Relaxed structures: Pa-3 PtAs2(100) on Ima2 Sr2In2O5(100)

1 cell of PtAs2(100) on 1 of Sr2In2O5(100), with [001] along [001]; the film is strained by +1.1% and −2.9% in the plane and +0.8% along its normal. The learned potential PET-MAD placed the film on the substrate, for up to three pairs of terminations. DFT then relaxed up to 6 Å on each side of the interface, with the rest of the substrate held and the rest of the film rigid, and the same atoms of each slab alone.

The interface (32 As, 12 In, 30 O, 16 Pt and 12 Sr atoms), relaxed in r2SCAN+rVV10:
102
Lattice="5.8194 0 0 0 6.0588 0 0 0 61.44" pbc="T T F"
O 2.901 3.75 6.578
In 2.843 5.621 6.913
O 2.644 0.558 8.597
O 5.486 2.569 8.789
Sr 3.045 2.961 8.972
Sr 0.003 0.275 9.269
O 1.442 4.578 10.599
O 4.338 4.659 10.611
In 5.775 3.071 10.8
In 2.863 0.038 10.944
O 1.397 1.531 11.149
O 4.327 1.492 11.229
Sr 2.935 3.174 12.565
Sr 0.026 5.915 12.565
O 5.522 3.508 13.059
O 2.612 5.58 13.059
In 3.099 0.377 14.83
O 5.189 0.711 14.83
O 2.279 2.318 14.83
In 0.189 2.652 14.83
O 5.522 3.508 16.602
O 2.612 5.58 16.602
Sr 2.935 3.174 17.096
Sr 0.026 5.915 17.096
O 4.338 1.479 18.526
O 1.429 1.55 18.526
In 2.86 0 18.794
In 5.77 3.029 18.794
O 1.429 4.509 19.061
O 4.338 4.579 19.061
Sr 0.026 0.144 20.491
Sr 2.935 2.885 20.491
O 2.612 0.479 20.985
O 5.522 2.551 20.985
In 0.189 3.407 22.757
O 2.279 3.741 22.757
O 5.189 5.347 22.757
In 3.099 5.682 22.757
O 2.612 0.479 24.528
O 5.522 2.551 24.528
Sr 0.003 0.15 25.032
Sr 2.932 2.876 25.014
O 4.295 4.547 26.395
O 1.41 4.506 26.47
In 2.839 6.031 26.66
In 5.769 3.018 26.788
O 4.322 1.438 26.944
O 1.426 1.506 27.01
Sr 3.004 3.086 28.433
Sr 5.736 5.886 28.464
O 5.447 3.499 28.844
O 2.828 5.566 28.886
O 0.637 0.591 30.822
In 2.671 5.838 30.815
As 2.94 2.778 32.239
As 0.055 1.148 32.38
Pt 3.644 0.463 33.084
Pt 0.774 3.428 33.133
As 4.32 4.174 33.66
As 1.402 5.77 33.789
As 4.348 1.213 35.352
As 1.474 2.788 35.38
Pt 0.784 0.489 36.073
Pt 3.706 3.524 36.052
As 0.125 4.235 36.765
As 3.046 5.839 36.771
As 0.137 1.209 38.362
As 3.038 2.822 38.357
Pt 3.696 0.495 39.075
Pt 0.786 3.525 39.075
As 4.353 4.226 39.787
As 1.434 5.839 39.789
As 4.352 1.198 41.38
As 1.437 2.808 41.381
Pt 0.786 0.494 42.096
Pt 3.698 3.525 42.095
As 0.141 4.238 42.809
As 3.038 5.852 42.812
As 0.137 1.209 44.404
As 3.038 2.822 44.399
Pt 3.696 0.495 45.117
Pt 0.786 3.525 45.117
As 4.353 4.226 45.83
As 1.434 5.839 45.831
As 4.352 1.198 47.422
As 1.437 2.808 47.423
Pt 0.786 0.494 48.138
Pt 3.698 3.525 48.137
As 0.141 4.238 48.851
As 3.038 5.852 48.854
As 0.13 1.227 50.447
As 3.037 2.803 50.444
Pt 3.71 0.51 51.152
Pt 0.799 3.523 51.154
As 4.366 4.25 51.822
As 1.458 5.838 51.825
As 4.335 1.215 53.552
As 1.43 2.816 53.55
Pt 0.791 0.444 54.039
Pt 3.705 3.59 54.036
As 0.057 4.314 54.858
As 2.962 5.775 54.858

The strained slab of Pa-3 PtAs2(100) alone (32 As and 16 Pt atoms), relaxed in r2SCAN+rVV10:
48
Lattice="5.8194 0 0 0 6.0588 0 0 0 35.84" pbc="T T F"
As 5.71 1.213 6.659
As 2.8 2.7 6.658
Pt 3.556 0.492 7.518
Pt 0.646 3.421 7.517
As 4.192 4.174 7.991
As 1.283 5.798 7.992
As 4.347 1.164 9.682
As 1.437 2.749 9.681
Pt 0.762 0.429 10.37
Pt 3.67 3.485 10.369
As 0.101 4.189 11.08
As 3.011 5.783 11.082
As 0.104 1.152 12.679
As 3.005 2.764 12.674
Pt 3.663 0.438 13.392
Pt 0.752 3.468 13.392
As 4.319 4.169 14.104
As 1.4 5.782 14.106
As 4.319 1.141 15.697
As 1.404 2.751 15.698
Pt 0.753 0.437 16.413
Pt 3.665 3.468 16.412
As 0.107 4.181 17.126
As 3.004 5.795 17.129
As 0.104 1.152 18.721
As 3.005 2.764 18.716
Pt 3.663 0.438 19.434
Pt 0.752 3.468 19.434
As 4.319 4.169 20.147
As 1.4 5.782 20.148
As 4.319 1.141 21.739
As 1.404 2.751 21.74
Pt 0.753 0.437 22.455
Pt 3.665 3.468 22.454
As 0.107 4.181 23.168
As 3.004 5.795 23.171
As 0.097 1.17 24.764
As 3.003 2.746 24.761
Pt 3.676 0.453 25.469
Pt 0.765 3.465 25.471
As 4.333 4.193 26.14
As 1.425 5.781 26.143
As 4.301 1.158 27.869
As 1.396 2.759 27.867
Pt 0.757 0.386 28.356
Pt 3.672 3.533 28.353
As 0.023 4.257 29.175
As 2.929 5.718 29.175
